Relaxed structures from a DFT study of Ge on Al's site at the intrinsic stacking fault on (111) in AlSb (F-43m)

They can include metastable forms, forms that only their symmetry keeps from distorting, and reference structures, such as a clean host or a free molecule. Many lattices were held, and may come from another functional. Learned potentials proposed many of the starting structures, and made any amorphous part.

A periodic cell with the fault and a point defect at one site (95 Al, 1 Ge and 96 Sb atoms, charge +1), relaxed in r2SCAN:
192
Lattice="13.1117 -7.5701 0 0 15.1401 0 0 0 28.5801" pbc="T T T"
Al 10.946 -3.761 0.004
Al 4.382 -0.026 0.005
Al 2.167 3.808 0.005
Al 10.898 3.79 0.005
Al 8.731 7.544 0.004
Al 2.215 11.36 0.005
Sb 6.557 -3.785 2.664
Sb 10.919 -3.777 2.669
Sb 0.002 0 2.668
Sb 4.383 0.004 2.67
Sb 8.742 0.001 2.662
Sb 2.195 3.792 2.67
Sb 6.557 3.786 2.664
Sb 10.926 3.774 2.67
Sb 0.001 7.57 2.664
Sb 4.371 7.57 2.662
Sb 8.732 7.574 2.669
Sb 2.189 11.343 2.67
Al 2.215 -1.278 3.547
Al 0.001 2.555 3.547
Al 10.9 6.293 3.547
Al 8.738 -5.044 3.566
Al 6.566 -1.266 3.565
Al 10.926 -1.252 3.564
Al 4.377 2.527 3.566
Al 8.735 2.518 3.564
Al 2.187 6.318 3.565
Al 6.548 6.305 3.564
Al 0.002 10.087 3.566
Al 4.38 10.088 3.565
Sb 8.74 -5.046 6.235
Sb 2.178 -1.257 6.222
Sb 6.557 -1.26 6.234
Sb 10.926 -1.262 6.234
Sb 0.002 2.512 6.222
Sb 4.374 2.524 6.236
Sb 8.743 2.523 6.234
Sb 2.187 6.307 6.234
Sb 6.557 6.31 6.234
Sb 10.937 6.313 6.221
Sb 0.001 10.091 6.236
Sb 4.371 10.092 6.234
Al 10.925 -6.307 7.123
Al 4.37 -2.522 7.117
Al 8.741 -2.523 7.128
Al 2.189 1.263 7.124
Al 6.559 1.262 7.128
Al 10.927 1.26 7.128
Al 0.001 5.043 7.117
Al 4.373 5.048 7.128
Al 8.745 5.049 7.117
Al 2.187 8.83 7.128
Al 6.556 8.832 7.128
Al 0.001 12.613 7.124
Sb 10.928 -6.309 9.795
Sb 4.366 -2.521 9.791
Sb 8.741 -2.523 9.798
Sb 2.185 1.261 9.795
Sb 6.557 1.262 9.799
Sb 10.927 1.261 9.799
Sb 0 5.041 9.79
Sb 4.371 5.047 9.799
Sb 8.746 5.049 9.79
Sb 2.185 8.831 9.799
Sb 6.556 8.832 9.798
Sb 0 12.617 9.795
Al 6.553 -3.783 10.69
Al 10.927 -3.786 10.693
Al 0 0 10.694
Al 4.371 0 10.693
Al 8.742 0 10.695
Al 2.186 3.785 10.693
Al 6.56 3.787 10.691
Al 10.927 3.785 10.693
Al 0 7.566 10.691
Al 4.371 7.57 10.695
Al 8.742 7.57 10.693
Al 2.186 11.355 10.693
Sb 6.553 -3.784 13.376
Sb 10.926 -3.785 13.378
Sb -0.001 0 13.379
Sb 4.369 0 13.379
Sb 8.74 0.001 13.38
Sb 2.184 3.785 13.379
Sb 6.557 3.786 13.377
Sb 10.925 3.786 13.379
Sb -0.001 7.568 13.377
Sb 4.369 7.57 13.38
Sb 8.74 7.57 13.378
Sb 2.185 11.356 13.379
Al 10.925 -6.308 14.276
Al 4.369 -2.523 14.279
Al 8.739 -2.524 14.275
Al 13.11 -2.523 14.279
Al 2.184 1.262 14.277
Al 6.555 1.263 14.275
Al 10.926 1.261 14.275
Al 4.37 5.046 14.275
Al 8.74 5.047 14.279
Al 2.183 8.831 14.275
Al 6.555 8.833 14.275
Al -0.001 12.617 14.277
Sb 10.925 -6.307 16.963
Sb 4.371 -2.523 16.968
Sb 8.74 -2.522 16.962
Sb 2.185 1.263 16.964
Sb 6.555 1.263 16.963
Sb 10.926 1.263 16.963
Sb -0.001 5.05 16.967
Sb 4.37 5.047 16.963
Sb 8.738 5.047 16.967
Sb 2.184 8.833 16.963
Sb 6.554 8.833 16.962
Sb -0.001 12.617 16.964
Al 13.11 -7.569 17.85
Al 6.558 -3.786 17.857
Al 10.924 -3.783 17.853
Al 4.37 0.002 17.854
Al 8.74 0.001 17.852
Al 2.185 3.787 17.854
Al 6.552 3.785 17.857
Al 10.925 3.785 17.854
Al -0.001 7.574 17.857
Al 4.37 7.571 17.852
Al 8.739 7.572 17.853
Al 2.184 11.355 17.854
Sb 6.56 -3.787 20.537
Sb 10.924 -3.781 20.531
Sb -0.001 0.001 20.528
Sb 4.372 0.001 20.532
Sb 8.74 0.001 20.53
Sb 2.185 3.789 20.532
Sb 6.55 3.783 20.537
Sb 10.924 3.784 20.532
Sb -0.001 7.577 20.537
Sb 4.369 7.571 20.53
Sb 8.737 7.571 20.531
Sb 2.186 11.354 20.532
Al 8.746 -5.049 21.426
Al 13.11 -5.044 21.406
Al 2.186 -1.261 21.406
Al 6.557 -1.262 21.418
Al 10.926 -1.257 21.418
Al 4.364 2.521 21.426
Al 8.737 2.523 21.418
Al 2.184 6.313 21.419
Al 6.552 6.308 21.418
Al 10.924 6.309 21.406
Al -0.001 10.101 21.427
Al 4.372 10.093 21.418
Sb 8.746 -5.048 24.113
Sb 2.195 -1.266 24.089
Sb 6.56 -1.263 24.098
Sb 10.926 -1.255 24.098
Sb 0 2.535 24.089
Sb 4.365 2.522 24.113
Sb 8.736 2.522 24.099
Sb 2.185 6.315 24.099
Sb 6.551 6.307 24.098
Sb 10.917 6.304 24.088
Sb 0 10.1 24.114
Sb 4.375 10.092 24.098
Al 10.944 -6.318 24.964
Al 4.379 -2.527 24.985
Al 8.747 -2.521 24.991
Al 2.167 1.252 24.965
Al 6.554 1.257 24.992
Al 10.922 1.267 24.992
Al 4.365 5.049 24.991
Al 8.732 5.043 24.985
Al 0 5.058 24.985
Al 2.189 8.837 24.992
Al 6.557 8.827 24.991
Al 0 12.639 24.964
Sb 10.922 -6.304 27.667
Sb 4.384 -2.53 27.664
Sb 8.749 -2.53 27.668
Sb 2.191 1.265 27.668
Sb 6.546 1.259 27.669
Sb 10.929 1.273 27.669
Sb 4.363 5.04 27.669
Sb 8.729 5.04 27.663
Sb 0.001 5.063 27.663
Sb 2.184 8.842 27.669
Sb 6.566 8.829 27.668
Sb 0.001 12.612 27.668
Al 6.568 -3.791 28.573
Ge 0 0.001 28.566
Al 8.742 0.001 28.57
Al 6.546 3.78 28.573
Al 0 7.584 28.573
Al 4.372 7.571 28.57
